Relaxed structures from a DFT study of Al on Hf's site in a stack of amorphous HfO2 between Ti3AlC(001) electrodes

They can include metastable forms and reference structures, such as a clean host or a free molecule. Learned potentials proposed many of the starting structures, and made any amorphous part.

A periodic cell (Al25C16Hf62O126Ti56, net moment 0.7 μB), relaxed in r2SCAN:
285
Lattice="11.7866 0 0 0 11.7866 0 0.6227 -0.4848 26.7096" pbc="T T T"
Al 10.176 2.455 0.041
Ti 1.788 8.135 0
Al 7.412 11.089 0.021
Al 4.361 2.144 0.077
Al 1.612 10.872 0.07
Al 7.378 5.152 0.236
Al 4.518 7.998 0.175
Ti 11.819 6.674 1.815
Ti 8.913 9.606 1.784
Ti 8.901 0.822 1.935
Ti 2.953 3.687 1.874
Ti 11.813 3.716 1.931
Ti 8.942 6.717 1.948
Ti 5.914 0.723 1.958
C 1.508 2.206 1.994
C 4.453 5.14 2.046
C 10.339 5.199 1.955
Ti 2.946 6.564 2.029
C 7.435 8.119 1.975
Ti 0.066 9.608 1.988
Ti 5.964 9.584 2.007
C 4.448 11.022 1.995
C 10.355 11.078 1.997
Ti 2.959 0.692 2.058
C 7.377 2.23 2.066
Ti 5.883 3.646 2.146
Ti 8.845 3.734 2.127
C 1.518 8.098 2.07
Ti 11.827 0.747 2.21
Ti 5.956 6.621 2.201
Ti 3.04 9.509 2.2
Al 10.358 8.139 4.049
Ti 7.365 2.09 4.137
Al 4.44 2.187 4.118
Ti 1.554 2.35 4.071
Al 10.319 2.256 4.1
Al 1.487 5.142 4.095
Ti 4.308 5.057 4.131
Al 7.419 5.144 4.107
Ti 10.476 5.246 4.055
Ti 1.423 7.952 4.113
Al 4.475 8.08 4.108
Ti 7.491 8.268 4.062
Al 1.507 11.047 4.098
Ti 10.199 11.031 4.083
Ti 4.589 11.093 4.104
Al 7.404 11.077 4.09
Ti 5.93 6.622 6.012
Ti 8.873 6.667 6.045
Ti 3.012 9.546 6.03
Ti 2.965 0.731 6.13
Ti 11.75 0.816 6.056
C 1.495 2.221 6.108
C 10.342 5.192 6.117
C 7.378 8.122 6.137
Ti 11.809 9.603 6.075
C 7.38 2.216 6.209
Ti 5.899 3.655 6.195
Ti 8.904 3.664 6.154
C 4.456 5.153 6.228
Ti 2.939 6.571 6.206
C 1.506 8.117 6.181
C 4.438 11.037 6.197
C 10.333 11.09 6.162
Ti 5.902 0.731 6.333
Ti 3.025 3.62 6.345
Ti 11.837 3.729 6.298
Ti 11.839 6.635 6.32
Ti 5.952 9.621 6.258
Ti 8.814 9.647 6.284
Ti 8.833 0.74 6.358
Al 7.392 5.251 8.003
Al 4.505 7.991 7.966
Al 10.303 8.139 7.959
Al 1.441 11.1 7.952
Al 1.59 5.172 8.099
Al 4.395 2.029 8.21
Ti 1.483 2.1 8.158
Al 10.344 2.265 8.212
Ti 10.129 5.258 8.176
Ti 7.466 7.944 8.225
Ti 1.704 8.487 8.201
Al 7.312 11.128 8.242
Ti 7.383 2.427 8.283
Ti 4.708 5.003 8.323
Ti 10.379 10.912 8.268
Ti 4.155 10.958 8.306
O 4.092 1.126 9.924
O 1.541 5.385 9.909
Hf 11.774 7.016 9.984
O 6.803 11.213 10.004
O 1.249 2.248 10.1
O 10.517 2.591 10.051
O 10.635 5.319 10.054
Hf 3.328 6.628 10.181
O 4.209 10.158 10.156
O 10.143 10.784 10.237
O 7.315 2.404 10.277
O 7.614 8.31 10.264
O 4.364 4.832 10.499
O 1.77 8.1 10.546
Al 9.306 9.185 10.7
Hf 11.277 0.661 10.838
Hf 12.013 3.979 10.811
O 1.381 11.586 10.926
Hf 5.958 1.028 11.009
O 5.061 7.487 10.987
Hf 5.952 9.564 11.005
Hf 2.485 9.951 11.147
Hf 6.96 6.555 11.289
O 10.442 7.913 11.299
Hf 2.68 1.578 11.439
O 8.352 5.08 11.369
Hf 8.661 3.043 11.705
O 9.657 1.318 11.906
O 0.315 6.003 11.95
O 4.511 2.427 12.103
O 2.071 3.635 12.117
O 8.31 9.917 12.074
O 5.51 11.161 12.208
O 10.617 3.955 12.374
Hf 4.029 4.374 12.422
Hf 10.024 5.998 12.458
O 7.246 1.129 12.608
O 0.857 1.561 12.617
O 3.053 6.389 12.557
O 3.019 -0.08 12.717
O 8.354 7.202 12.659
O 3.752 9.196 12.681
O 11.061 11.335 12.676
O 6.261 8.506 12.783
O 1.16 9.496 12.828
Hf 9.066 -0.225 13.021
O 5.749 5.656 12.962
Hf 1.121 7.504 13.047
O 7.572 3.499 13.326
Hf 4.609 7.521 13.469
Hf 1.074 11.456 13.563
Hf 7.92 8.704 13.95
O 11.14 7.081 14.009
Hf 4.573 10.834 13.975
Hf 1.09 3.074 14.053
O 9.604 9.889 14.29
O 9.181 5.444 14.429
Hf 6.838 1.872 14.502
O 3.032 3.989 14.472
O 6.854 10.469 14.541
O 8.722 0.923 14.647
O 4.899 0.951 14.721
Hf 7.044 5.008 14.659
O 11.254 2.311 14.763
O 2.078 7.579 14.798
O 5.548 3.478 14.895
O 2.092 1.541 15.023
O 6.903 7.203 14.994
O 4.648 8.964 15.109
O 0.756 4.94 15.229
O 2.729 10.718 15.186
O 4.367 6.497 15.323
O 12.01 11.132 15.363
Hf 10.7 5.863 15.688
Hf 3.887 2.544 15.757
O 8.052 3.161 15.787
Hf 2.618 5.649 15.871
Hf 9.868 1.933 16.032
Hf 10.646 9.777 15.984
Hf 2.84 8.888 16.143
O 8.635 8.958 16.368
Hf 7.605 10.819 16.404
O 6.799 0.88 16.467
O 9.607 11.482 16.57
O 10.34 3.954 16.667
O 6.686 5.209 16.703
Hf 5.812 7.539 16.707
O 11.158 7.811 16.663
Hf 1.69 0.098 16.818
O 3.519 4.307 16.998
O 9.238 6.231 17.084
O 6.182 9.665 17.22
O 1.368 9.809 17.276
O 11.545 1.053 17.371
O 2.261 2.072 17.442
Hf 8.477 4.372 17.438
O 2.052 7.084 17.351
O 4.953 2.364 17.609
O 3.673 -0.189 17.662
O 4 8.69 17.838
O 8.987 1.898 18.02
O 4.772 6.365 17.958
Hf 9.137 7.974 18.142
O 10.472 9.742 18.163
O 7.149 7.405 18.288
Hf 6.921 1.473 18.358
Hf 5.084 4.399 18.4
Hf 0.502 8.329 18.422
O 7.892 11.398 18.492
Hf 9.932 0.011 18.612
Hf 0.571 2.459 18.709
O 7.035 3.498 18.727
Hf 4.968 10.342 18.716
O 1.664 0.293 19.135
Hf 3.533 1.473 19.052
O 11.839 4.321 19.129
O 8.966 4.953 19.336
Hf 3.353 7.097 19.267
O 10.748 7.25 19.419
O 5.458 0.495 19.496
O 10.891 1.568 19.827
O 3.554 5.175 19.782
O 1.509 7.421 19.904
O 2.052 2.741 20.004
O 8.524 8.551 20.009
O 4.812 2.981 20.105
O 6.107 5.342 20.124
O 0.5 9.684 20.071
O 6.225 9.582 20.18
Hf 10.685 5.334 20.272
Hf 6.759 7.378 20.307
O 3.6 9.989 20.262
O 9.396 -0.374 20.654
Hf 7.666 4.078 20.698
O 4.709 7.619 20.685
O 7.672 1.909 20.782
Hf 1.873 10.987 20.935
O 3.462 0.882 21.118
Hf 9.648 1.531 21.347
O 8.085 6.118 21.441
Hf 8.044 10.01 21.362
O 9.682 3.678 21.454
Hf 4.529 4.787 21.549
Hf 11.623 8.353 21.507
Hf 5.376 1.521 21.583
O 0.841 0.742 21.812
O 11.307 6.241 21.942
Hf 4.843 9.467 21.919
Hf 1.91 2.451 21.981
O 6.176 11.306 22.071
O 6.268 3.496 22.22
O 6.878 8.401 22.265
O 9.825 8.893 22.275
O 3.725 3.147 22.504
O 0.577 3.845 22.6
O 3.053 5.649 22.626
O 1.37 7.717 22.57
O 0.658 10.109 22.61
O 5.669 6.042 22.832
O 3.212 10.565 22.751
O 10.526 1.66 23.107
Hf 7.518 6.607 23.312
O 8.36 10.709 23.281
Hf 1.117 5.83 23.414
O 4.037 8.269 23.353
Hf 10.409 3.809 23.574
O 5.134 1.347 23.653
O 8.408 4.63 23.666
Hf 12.09 0.214 23.775
O 2.165 1.533 23.896
Hf 2.099 9.027 23.909
Hf 6.882 -0.083 24.181
Hf 6.832 3.518 24.29
Hf 4.159 6.447 24.289
Hf 9.666 9.272 24.298
Hf 3.66 -0.009 24.597
O 7.708 1.759 24.604
O 4.977 4.45 24.649
O 11.291 5.302 24.593
O 5.296 10.538 24.585
Hf 3.539 3.001 24.716
O 8.415 7.7 24.695
O 10.699 10.924 24.682
O 2.2 7.097 24.801
O 11.342 8.237 24.753
O 2.219 4.536 24.862
O 1.749 10.894 24.905
O 10.311 3.086 25.378
O 11.943 1.033 25.68
Ti 10.9 4.695 26.546
Al 11.194 7.779 26.529
Ti 7.867 7.497 26.597
Ti 5.134 10.29 26.611
Ti 1.809 1.536 26.663
Ti 7.933 1.819 26.693
Al 2.079 4.624 26.705
Ti 5.363 4.724 26.68
Ti 11.095 11.004 26.657

A periodic cell (Al25C16Hf62O126Ti56, net moment 0.8 μB), relaxed in r2SCAN:
285
Lattice="11.7866 0 0 0 11.7866 0 0.6227 -0.4848 26.7096" pbc="T T T"
Al 1.442 5.109 0.001
Ti 1.79 8.135 0.009
Al 7.412 11.086 0.007
Al 4.362 2.154 0.067
Al 10.185 2.46 0.055
Al 1.612 10.869 0.067
Al 7.376 5.156 0.238
Al 4.506 7.995 0.19
Ti 11.81 6.683 1.821
Ti 8.915 9.606 1.773
Ti 5.914 0.72 1.929
Ti 8.902 0.823 1.936
Ti 2.948 3.69 1.862
Ti 11.812 3.723 1.948
Ti 8.949 6.727 1.93
C 1.506 2.209 1.999
C 7.376 2.234 2.036
C 4.449 5.146 2.035
C 10.339 5.205 1.987
Ti 2.931 6.564 2.045
C 7.431 8.122 1.96
Ti 0.057 9.606 1.971
Ti 5.962 9.584 2.01
C 4.443 11.02 1.982
C 10.353 11.081 1.992
Ti 2.958 0.697 2.051
Ti 5.883 3.651 2.137
Ti 8.848 3.741 2.142
C 1.51 8.102 2.087
Ti 11.83 0.744 2.212
Ti 5.958 6.619 2.205
Ti 3.021 9.52 2.219
Ti 7.531 8.254 4.046
Ti 7.352 2.086 4.101
Al 4.437 2.188 4.093
Al 10.332 2.264 4.101
Ti 1.563 2.371 4.076
Ti 4.296 5.044 4.116
Al 1.483 5.152 4.103
Al 7.449 5.165 4.101
Ti 10.491 5.301 4.1
Ti 1.353 7.959 4.132
Al 4.47 8.075 4.092
Al 10.348 8.149 4.069
Al 1.475 11.045 4.113
Ti 10.214 10.999 4.082
Ti 4.585 11.119 4.088
Al 7.412 11.071 4.068
Ti 5.938 6.61 5.963
Ti 3.007 9.559 5.977
Ti 2.981 0.752 6.114
Ti 11.746 0.829 6.086
C 1.493 2.231 6.103
Ti 5.9 3.655 6.136
Ti 8.923 3.681 6.121
Ti 8.898 6.694 6.143
C 7.385 8.116 6.104
C 7.388 2.225 6.154
C 4.455 5.155 6.209
C 10.36 5.221 6.173
Ti 2.928 6.571 6.197
C 1.51 8.125 6.185
Ti 5.944 9.609 6.191
Ti 11.764 9.579 6.216
C 4.435 11.037 6.183
C 10.328 11.095 6.15
Ti 5.908 0.73 6.306
Ti 8.823 0.744 6.31
Ti 11.881 3.785 6.343
Ti 8.803 9.65 6.318
Ti 3.035 3.623 6.355
Ti 11.803 6.709 6.553
Al 4.527 7.964 7.939
Al 1.477 11.109 7.936
Al 7.413 5.192 7.962
Ti 1.487 2.094 8.142
Al 10.12 8.263 8.096
Al 4.404 2.034 8.176
Al 10.319 2.302 8.183
Ti 7.365 2.411 8.201
Al 1.698 5.168 8.155
Ti 10.158 5.153 8.246
Ti 7.234 7.889 8.174
Ti 1.862 8.511 8.184
Al 7.311 11.068 8.205
Ti 4.799 5.065 8.309
Ti 4.186 10.916 8.287
Ti 10.351 11.152 8.266
Hf 11.877 7.048 9.801
O 4.1 1.141 9.902
O 6.752 11.07 9.948
O 1.591 5.429 10.049
O 10.231 8.296 9.987
O 1.228 2.21 10.101
O 10.452 2.688 10.109
O 10.129 11.364 10.121
O 7.215 2.31 10.19
O 10.691 5.347 10.171
Hf 3.389 6.612 10.194
O 4.225 10.166 10.184
O 7.4 8.002 10.284
O 1.854 8.161 10.414
Hf 0.345 3.959 10.722
O 4.711 4.928 10.65
Hf 6.542 6.043 10.787
O 1.413 -0.161 10.914
Hf 11.351 0.849 10.938
Hf 5.931 0.872 10.926
Al 8.907 8.638 11.061
Hf 5.913 9.454 11.079
Hf 2.493 9.985 11.143
O 4.999 7.473 11.177
Hf 2.741 1.579 11.443
O 8.345 5.079 11.501
Hf 8.469 2.919 11.599
O 11.726 6.858 11.817
O 2.276 3.605 11.995
O 8.239 9.994 11.979
O 4.613 2.347 12.127
O 9.821 1.602 12.19
O 5.559 11.129 12.239
O 7.334 1.132 12.464
Hf 10.063 5.897 12.548
O 9.007 7.631 12.538
O 11.425 4.213 12.636
O 2.989 6.391 12.619
O 3.067 -0.087 12.715
O 0.954 1.603 12.652
Hf 4.157 4.218 12.656
O 3.798 9.191 12.696
O 11.125 11.389 12.658
Hf 9.14 -0.194 12.937
O 6.328 8.509 12.885
O 1.212 9.524 12.861
O 5.759 5.607 12.985
Hf 1.237 7.567 13.111
O 7.517 3.45 13.285
Hf 4.663 7.466 13.455
Hf 1.149 11.524 13.615
Hf 0.968 3.211 13.977
Hf 7.952 8.712 14.006
Hf 4.605 10.772 13.996
O 11.303 6.911 14.132
O 9.612 9.965 14.254
Hf 6.807 1.828 14.431
O 9.179 5.427 14.387
O 2.95 3.933 14.457
O 8.686 0.89 14.597
Hf 7.006 4.961 14.642
O 6.842 10.459 14.564
O 4.894 0.916 14.715
O 5.432 3.462 14.715
O 11.277 2.275 14.789
O 2.107 7.582 14.928
O 6.985 7.141 14.981
O 2.08 1.43 15.059
O 4.673 8.882 15.151
O 2.752 10.682 15.179
O 4.417 6.383 15.27
O 0.785 4.891 15.43
O 12.014 11.113 15.364
O 7.975 3.151 15.73
Hf 10.718 5.835 15.745
Hf 3.802 2.471 15.755
Hf 2.628 5.665 15.946
Hf 9.83 1.903 15.996
Hf 10.638 9.788 15.979
Hf 2.851 8.917 16.201
O 8.629 8.943 16.297
O 6.794 0.877 16.436
Hf 7.587 10.816 16.413
O 9.591 -0.301 16.554
O 10.279 3.91 16.638
O 6.625 5.16 16.691
Hf 5.806 7.482 16.676
O 11.111 7.802 16.699
Hf 1.665 0.105 16.82
O 3.521 4.253 16.98
O 9.19 6.202 17.069
O 6.182 9.642 17.228
O 1.331 9.802 17.283
O 11.521 1.043 17.377
O 2.245 2.072 17.447
Hf 8.44 4.337 17.427
O 2.039 7.072 17.422
O 4.94 2.332 17.584
O 3.654 -0.209 17.659
O 4.708 6.346 17.916
O 3.995 8.684 17.885
O 8.953 1.906 17.978
Hf 9.123 7.96 18.119
O 10.431 9.749 18.149
Hf 6.884 1.466 18.334
O 7.128 7.377 18.27
Hf 5.061 4.38 18.387
Hf 0.478 8.329 18.443
O 7.87 11.405 18.482
Hf 9.913 0.023 18.606
Hf 0.547 2.466 18.704
O 7.005 3.48 18.721
Hf 4.97 10.33 18.725
O 1.65 0.292 19.14
Hf 3.513 1.458 19.057
O 11.809 4.328 19.115
O 8.952 4.917 19.317
Hf 3.328 7.093 19.288
O 10.719 7.231 19.402
O 5.441 0.49 19.493
O 10.856 1.582 19.816
O 3.537 5.17 19.782
O 1.488 7.436 19.942
O 2.025 2.739 20.001
O 8.51 8.545 19.981
O 4.789 2.972 20.09
O 6.093 5.338 20.106
O 0.469 9.691 20.075
O 6.223 9.578 20.182
Hf 10.657 5.329 20.278
Hf 6.752 7.37 20.3
O 3.595 9.993 20.273
O 9.385 -0.375 20.639
Hf 7.65 4.07 20.691
O 4.708 7.616 20.685
O 7.661 1.906 20.78
Hf 1.861 10.985 20.941
O 3.445 0.88 21.117
Hf 9.631 1.526 21.354
O 8.084 6.107 21.423
Hf 8.049 9.997 21.36
O 9.667 3.673 21.457
Hf 4.517 4.787 21.548
Hf 11.625 8.352 21.527
Hf 5.362 1.518 21.583
O 0.823 0.741 21.808
O 11.298 6.241 21.94
Hf 4.839 9.473 21.924
Hf 1.895 2.452 21.981
O 6.166 11.305 22.07
O 6.251 3.493 22.21
O 6.882 8.394 22.258
O 9.811 8.891 22.27
O 3.713 3.145 22.497
O 0.562 3.843 22.602
O 3.048 5.649 22.634
O 1.366 7.711 22.592
O 0.656 10.103 22.611
O 5.669 6.04 22.821
O 3.206 10.566 22.758
O 10.515 1.659 23.111
Hf 7.519 6.599 23.305
O 8.36 10.718 23.269
Hf 1.11 5.823 23.428
O 4.036 8.272 23.352
O 5.124 1.347 23.649
Hf 10.395 3.801 23.585
O 8.398 4.628 23.659
Hf 12.084 0.217 23.778
O 2.159 1.53 23.886
Hf 2.099 9.026 23.924
Hf 6.88 -0.082 24.18
Hf 6.817 3.523 24.287
Hf 4.167 6.457 24.291
Hf 9.653 9.277 24.304
Hf 3.653 -0.01 24.598
O 7.702 1.766 24.585
O 4.961 4.453 24.642
O 11.279 5.293 24.601
O 5.294 10.54 24.581
Hf 3.525 3.002 24.716
O 8.41 7.694 24.688
O 11.33 8.232 24.743
O 10.697 10.923 24.682
O 2.204 7.09 24.812
O 2.192 4.522 24.867
O 1.738 10.899 24.906
O 10.282 3.078 25.39
O 11.94 1.044 25.674
Al 11.189 7.777 26.521
Ti 10.89 4.691 26.563
Ti 7.848 7.493 26.587
Ti 5.118 10.269 26.602
Ti 1.801 1.534 26.672
Ti 7.96 1.836 26.672
Ti 5.36 4.73 26.674
Ti 11.097 11.015 26.655

A periodic cell (Al24C16Hf63O126Ti56, net moment 0.9 μB), relaxed in r2SCAN:
285
Lattice="11.7866 0 0 0 11.7866 0 0.6227 -0.4848 26.7096" pbc="T T T"
Ti 1.807 8.114 0.011
Al 7.424 11.059 0.009
Al 4.388 2.134 0.065
Al 10.189 2.442 0.054
Al 1.628 10.84 0.066
Al 7.394 5.13 0.241
Al 4.527 7.966 0.191
Ti 0.046 6.648 1.814
Ti 8.93 9.575 1.761
Ti 5.93 0.691 1.918
Ti 8.917 0.791 1.937
Ti 2.964 3.662 1.852
Ti 11.828 3.691 1.947
Ti 8.972 6.701 1.928
Ti 2.979 0.664 2.03
C 1.522 2.177 1.987
C 7.395 2.202 2.045
C 4.47 5.113 2.037
C 10.357 5.173 1.98
Ti 2.955 6.53 2.044
C 7.451 8.089 1.97
Ti 0.074 9.571 1.967
Ti 5.984 9.552 2.013
C 4.464 10.986 1.97
C 10.37 11.05 1.986
Ti 5.898 3.616 2.133
Ti 8.86 3.715 2.143
C 1.532 8.068 2.08
Ti 0.059 0.713 2.224
Ti 5.982 6.585 2.21
Ti 3.047 9.483 2.221
Ti 7.348 2.044 4.109
Al 4.459 2.15 4.09
Al 10.338 2.236 4.087
Ti 1.602 2.329 4.062
Ti 4.321 4.997 4.117
Al 1.504 5.11 4.097
Al 7.463 5.126 4.105
Ti 10.507 5.269 4.088
Ti 1.378 7.909 4.12
Al 4.497 8.033 4.091
Al 10.373 8.105 4.06
Ti 7.566 8.23 4.058
Ti 10.217 10.946 4.067
Al 1.509 11.003 4.085
Al 7.427 11.037 4.071
Ti 4.615 11.097 4.073
Ti 3.018 9.521 5.94
Ti 11.785 0.767 5.978
Ti 5.967 6.568 5.969
Ti 3.006 0.708 6.111
C 1.511 2.178 6.096
Ti 8.926 3.644 6.112
Ti 8.928 6.653 6.139
C 7.417 8.082 6.117
C 10.358 11.057 6.122
C 7.406 2.177 6.165
Ti 5.908 3.596 6.168
C 4.478 5.108 6.207
C 10.381 5.166 6.157
Ti 2.953 6.523 6.193
C 1.535 8.079 6.173
Ti 11.794 9.537 6.163
Ti 5.964 9.563 6.19
C 4.456 10.988 6.153
Ti 5.925 0.678 6.347
Ti 8.857 0.712 6.297
Ti 3.048 3.573 6.35
Ti 11.884 3.712 6.313
Ti 8.831 9.631 6.353
Ti 11.853 6.632 6.517
Al 4.53 7.924 7.932
Al 1.468 11.067 7.916
Al 7.445 5.159 7.973
Al 10.242 8.169 8.032
Ti 1.456 2.018 8.147
Al 1.727 5.069 8.143
Al 4.399 2.009 8.199
Al 10.364 2.226 8.185
Ti 7.41 2.366 8.214
Ti 10.194 5.082 8.228
Ti 7.224 7.845 8.183
Ti 1.883 8.479 8.168
Ti 4.16 10.837 8.236
Al 7.285 11.039 8.232
Ti 10.407 11.164 8.23
Ti 4.833 5.043 8.304
Hf 11.968 6.942 9.77
O 4.141 1.275 9.938
O 10.387 8.198 9.917
O 1.625 5.321 10.029
O 1.243 2.205 10.103
O 10.465 2.683 10.113
O 10.698 5.312 10.143
O 6.972 10.911 10.062
O 7.244 2.289 10.203
Hf 3.387 6.56 10.186
O 7.285 8.084 10.245
O 4.239 10.344 10.174
O 10.048 11.066 10.197
O 1.878 8.129 10.403
Hf 8.928 9.356 10.565
O 4.737 4.925 10.677
Hf 0.307 3.917 10.779
Hf 6.539 6.087 10.78
O 1.39 -0.177 10.941
Hf 5.962 0.831 10.917
Hf 11.325 0.783 10.887
Hf 5.778 9.429 11.137
Hf 2.485 9.981 11.099
O 4.947 7.467 11.179
Hf 2.751 1.604 11.464
O 8.321 5.124 11.484
Hf 8.455 2.952 11.625
O 11.801 6.76 11.796
O 9.804 1.587 12.134
O 2.285 3.593 12.051
O 4.634 2.35 12.173
O 8.15 10.163 12.236
O 5.555 11.168 12.264
O 9.031 7.799 12.409
O 7.312 1.187 12.504
Hf 9.996 6.058 12.478
O 0.885 1.621 12.612
O 2.97 6.424 12.65
O 3.866 9.246 12.616
O 11.101 11.367 12.641
O 3.057 -0.043 12.73
Hf 4.185 4.205 12.715
O 11.376 4.226 12.658
O 1.241 9.532 12.827
O 6.318 8.495 12.887
O 5.744 5.649 13.012
Hf 9.149 -0.092 13.082
Hf 1.207 7.581 13.12
O 7.507 3.505 13.298
Hf 4.643 7.48 13.475
Hf 1.131 -0.245 13.581
Hf 7.992 8.748 13.933
Hf 0.928 3.241 13.965
Hf 4.605 10.822 14.023
O 11.237 7.038 14.104
O 9.139 5.532 14.331
O 9.608 10.025 14.332
Hf 6.764 1.892 14.459
O 2.913 3.973 14.486
Hf 7.007 5.032 14.641
O 6.792 10.493 14.607
O 8.664 1.001 14.666
O 5.388 3.52 14.694
O 4.866 0.964 14.752
O 11.258 2.283 14.794
O 2.08 7.617 14.936
O 6.973 7.196 14.977
O 2.057 1.465 15.05
O 4.636 8.916 15.136
O 2.739 10.714 15.184
O 4.389 6.423 15.296
O 12.002 11.158 15.341
O 0.738 4.959 15.385
Hf 10.68 5.904 15.701
Hf 3.757 2.511 15.774
O 7.923 3.222 15.753
Hf 2.594 5.694 15.937
Hf 9.835 1.968 16.047
Hf 10.655 9.827 16.028
Hf 2.837 8.946 16.209
O 8.639 8.977 16.349
Hf 7.576 10.821 16.424
O 6.783 0.9 16.452
O 9.582 -0.267 16.579
O 10.241 3.975 16.607
O 6.599 5.23 16.688
Hf 5.812 7.5 16.679
O 11.104 7.818 16.714
Hf 1.653 0.132 16.797
O 3.486 4.297 16.999
O 9.164 6.247 17.046
O 6.167 9.648 17.244
O 1.277 9.827 17.256
O 11.513 1.077 17.383
O 2.24 2.087 17.449
Hf 8.409 4.399 17.427
O 2.026 7.099 17.43
O 4.918 2.366 17.59
O 3.635 -0.2 17.669
O 4.71 6.38 17.943
O 3.962 8.715 17.901
O 8.945 1.944 18.005
Hf 9.116 7.983 18.133
O 10.43 9.775 18.186
Hf 6.877 1.495 18.338
O 7.125 7.394 18.287
Hf 5.036 4.409 18.397
Hf 0.475 8.334 18.45
O 7.855 11.43 18.499
Hf 9.893 0.036 18.622
Hf 0.554 2.45 18.741
O 6.987 3.518 18.716
Hf 4.962 10.346 18.736
Hf 3.512 1.47 19.062
O 11.794 4.311 19.121
O 1.638 0.32 19.153
O 8.942 4.954 19.318
Hf 3.323 7.113 19.3
O 10.72 7.245 19.413
O 5.432 0.508 19.494
O 10.849 1.576 19.838
O 3.53 5.185 19.792
O 2.04 2.756 20.021
O 1.478 7.436 19.953
O 8.503 8.556 20.001
O 4.79 2.986 20.102
O 6.082 5.354 20.12
O 0.483 9.696 20.081
O 6.214 9.586 20.196
Hf 10.655 5.335 20.278
Hf 6.742 7.383 20.309
O 3.591 10.003 20.289
O 9.366 -0.365 20.659
Hf 7.642 4.085 20.686
O 4.699 7.629 20.702
O 7.645 1.922 20.774
Hf 1.861 10.993 20.947
O 3.448 0.886 21.127
Hf 9.612 1.536 21.363
O 8.076 6.114 21.433
Hf 8.038 10.005 21.372
O 9.66 3.683 21.455
Hf 11.63 8.35 21.525
Hf 5.365 1.528 21.588
Hf 4.516 4.789 21.554
O 0.829 0.748 21.821
O 11.3 6.235 21.943
Hf 4.834 9.474 21.941
Hf 1.904 2.453 21.998
O 6.176 11.317 22.077
O 6.256 3.502 22.218
O 6.875 8.399 22.274
O 9.818 8.887 22.274
O 3.724 3.143 22.509
O 0.563 3.84 22.611
O 3.045 5.645 22.637
O 1.366 7.709 22.595
O 0.657 10.106 22.616
O 5.662 6.044 22.829
O 3.203 10.569 22.771
O 10.51 1.659 23.112
Hf 7.513 6.6 23.309
O 8.358 10.703 23.287
Hf 1.111 5.82 23.429
O 4.027 8.267 23.362
Hf 10.397 3.803 23.584
O 5.132 1.35 23.66
O 8.399 4.626 23.671
Hf 12.082 0.211 23.78
O 2.162 1.526 23.907
Hf 2.091 9.021 23.933
Hf 6.88 -0.089 24.187
Hf 6.826 3.506 24.288
Hf 4.164 6.447 24.296
Hf 9.662 9.263 24.303
Hf 3.655 -0.023 24.606
O 7.718 1.754 24.592
O 4.975 4.448 24.648
O 11.283 5.292 24.606
O 5.296 10.524 24.572
Hf 3.545 2.991 24.724
O 8.425 7.676 24.694
O 11.35 8.231 24.745
O 10.694 10.916 24.682
O 2.202 7.082 24.816
O 2.21 4.515 24.865
O 1.733 10.893 24.917
O 10.305 3.069 25.387
O 11.941 1.023 25.683
Al 11.206 7.754 26.517
Ti 10.91 4.671 26.56
Ti 7.871 7.468 26.592
Ti 5.131 10.231 26.592
Ti 1.814 1.512 26.661
Ti 7.972 1.811 26.679
Al 2.081 4.6 26.707
Ti 5.379 4.708 26.675
Ti 11.111 10.991 26.652
